Relaxed structures: I4/mmm In(110) on I4/m Ti5Te4(110)

10 cells of In(110) on 4 of Ti5Te4(110), with [1-1-3] along [001]; the film is strained by +0.3% and −3.0% in the plane and +3.3% along its normal. The learned potential PET-MAD placed the film on the substrate, for up to three pairs of terminations. DFT then relaxed up to 6 Å on each side of the interface, with the rest of the substrate held and the rest of the film rigid, and the same atoms of each slab alone.

The interface (In50Te32Ti40), relaxed in r2SCAN+rVV10:
122
Lattice="-7.4753 0 0 0 -14.357 0 0 0 38.4" pbc="T T F"
Te -5.607 -8.763 7.122
Te -1.87 -8.763 7.122
Te -3.739 -1.585 7.122
Te -0.001 -1.585 7.122
Ti -5.609 -13.974 7.646
Ti -1.871 -13.974 7.646
Ti -3.74 -6.795 7.646
Ti -0.002 -6.795 7.646
Te -3.739 -11.959 7.904
Te -0.001 -11.959 7.904
Te -5.607 -4.78 7.904
Te -1.87 -4.78 7.904
Ti -7.474 -9.469 9.095
Ti -3.737 -9.469 9.095
Ti -5.606 -2.291 9.095
Ti -1.868 -2.291 9.095
Ti -5.607 -7.214 9.609
Ti -1.869 -7.214 9.609
Ti -3.738 -0.035 9.609
Ti -0.001 -0.035 9.609
Ti -5.606 -12.137 9.979
Ti -1.868 -12.137 9.979
Ti -3.737 -4.959 9.979
Ti 0.001 -4.959 9.979
Te -5.607 -9.633 11.155
Te -1.869 -9.633 11.155
Te -3.738 -2.454 11.155
Te -0.001 -2.454 11.155
Ti -3.738 -7.633 11.77
Ti 0 -7.633 11.77
Ti -5.606 -0.454 11.77
Ti -1.869 -0.454 11.77
Te -3.738 -12.767 11.972
Te 0 -12.767 11.972
Te -5.606 -5.589 11.972
Te -1.869 -5.589 11.972
Te -3.738 -8.768 14.303
Te 0 -8.768 14.303
Te -5.606 -1.59 14.303
Te -1.869 -1.59 14.303
Ti -3.738 -13.902 14.504
Ti 0 -13.902 14.504
Ti -5.606 -6.724 14.504
Ti -1.869 -6.724 14.504
Te -5.603 -11.932 15.121
Te -1.855 -11.935 15.137
Te -0.004 -4.752 15.149
Te -3.746 -4.747 15.138
Ti -5.614 -9.415 16.285
Ti -1.834 -9.409 16.283
Ti -3.724 -2.197 16.264
Ti -0.036 -2.199 16.262
Ti -5.637 -14.354 16.724
Ti -7.458 -7.183 16.718
Ti -3.743 -7.183 16.721
Ti -1.835 -0.012 16.729
Ti -3.733 -12.133 17.146
Ti -7.442 -12.104 17.166
Ti -5.601 -4.934 17.19
Ti -1.896 -4.909 17.166
Te -5.63 -2.406 18.238
Te -3.724 -9.627 18.288
Te -1.877 -2.408 18.313
Te -7.453 -9.58 18.353
Ti -1.886 -7.634 18.786
Ti -5.569 -7.653 18.937
Ti -3.725 -0.462 18.894
Te -5.604 -12.799 19.13
Te -1.821 -12.769 19.098
Te -0.009 -5.591 19.11
Te -3.753 -5.593 19.151
Ti -0.013 -0.553 19.279
In -0.368 -2.96 21.206
In -4.935 -9.525 21.323
In -5.107 -1.632 21.252
In -2.333 -0.56 21.638
In -0.419 -10.624 21.807
In -1.939 -7.827 21.791
In -6.102 -6.819 21.787
In -3.374 -11.921 21.975
In -7.007 -13.719 22.068
In -2.573 -4.753 22.069
In -5.424 -4.079 22.97
In -4.455 -14.13 24.055
In -5.699 -11.266 24.248
In -7.15 -8.448 24.214
In -3.975 -6.912 24.213
In -0.501 -5.378 24.188
In -1.337 -12.815 24.335
In -2.642 -9.819 24.251
In -2.924 -2.63 24.332
In -7.149 -1.664 24.35
In -6.407 -13.591 26.683
In -3.417 -12.156 26.683
In -0.427 -10.72 26.683
In -4.912 -9.284 26.683
In -1.922 -7.848 26.683
In -6.407 -6.413 26.683
In -3.417 -4.977 26.683
In -0.427 -3.541 26.683
In -4.912 -2.106 26.683
In -1.922 -0.67 26.683
In -4.164 -14.316 29.056
In -1.174 -12.88 29.056
In -5.659 -11.445 29.056
In -2.669 -10.009 29.056
In -7.154 -8.573 29.056
In -4.164 -7.138 29.056
In -1.174 -5.702 29.056
In -5.659 -4.266 29.056
In -2.669 -2.831 29.056
In -7.154 -1.395 29.056
In -6.407 -13.594 31.447
In -3.417 -12.158 31.447
In -0.427 -10.722 31.447
In -4.912 -9.286 31.447
In -1.922 -7.851 31.447
In -6.407 -6.415 31.447
In -3.417 -4.979 31.447
In -0.427 -3.544 31.447
In -4.912 -2.108 31.447
In -1.922 -0.672 31.447

The strained slab of I4/mmm In(110) alone (In50), relaxed in r2SCAN+rVV10:
50
Lattice="-7.4753 0 0 0 -14.357 0 0 0 23.04" pbc="T T F"
In -6.394 -13.575 6.617
In -3.401 -12.142 6.618
In -0.41 -10.701 6.617
In -4.889 -9.272 6.616
In -1.899 -7.829 6.614
In -6.381 -6.398 6.612
In -3.397 -4.96 6.612
In -0.408 -3.528 6.612
In -4.898 -2.089 6.614
In -1.907 -0.655 6.616
In -4.138 -14.294 9.094
In -1.146 -12.856 9.094
In -5.628 -11.421 9.094
In -2.636 -9.983 9.094
In -7.12 -8.548 9.092
In -4.13 -7.114 9.091
In -1.142 -5.679 9.092
In -5.631 -4.243 9.092
In -2.642 -2.809 9.09
In -7.13 -1.373 9.093
In -6.369 -13.536 11.522
In -3.379 -12.101 11.522
In -0.389 -10.665 11.522
In -4.874 -9.229 11.522
In -1.884 -7.794 11.522
In -6.369 -6.358 11.522
In -3.379 -4.922 11.522
In -0.389 -3.486 11.522
In -4.874 -2.051 11.522
In -1.884 -0.615 11.522
In -4.127 -14.261 13.895
In -1.137 -12.826 13.895
In -5.622 -11.39 13.895
In -2.632 -9.954 13.895
In -7.117 -8.518 13.895
In -4.127 -7.083 13.895
In -1.137 -5.647 13.895
In -5.622 -4.211 13.895
In -2.632 -2.776 13.895
In -7.117 -1.34 13.895
In -6.369 -13.539 16.286
In -3.379 -12.103 16.286
In -0.389 -10.667 16.286
In -4.874 -9.231 16.286
In -1.884 -7.796 16.286
In -6.369 -6.36 16.286
In -3.379 -4.924 16.286
In -0.389 -3.489 16.286
In -4.874 -2.053 16.286
In -1.884 -0.617 16.286
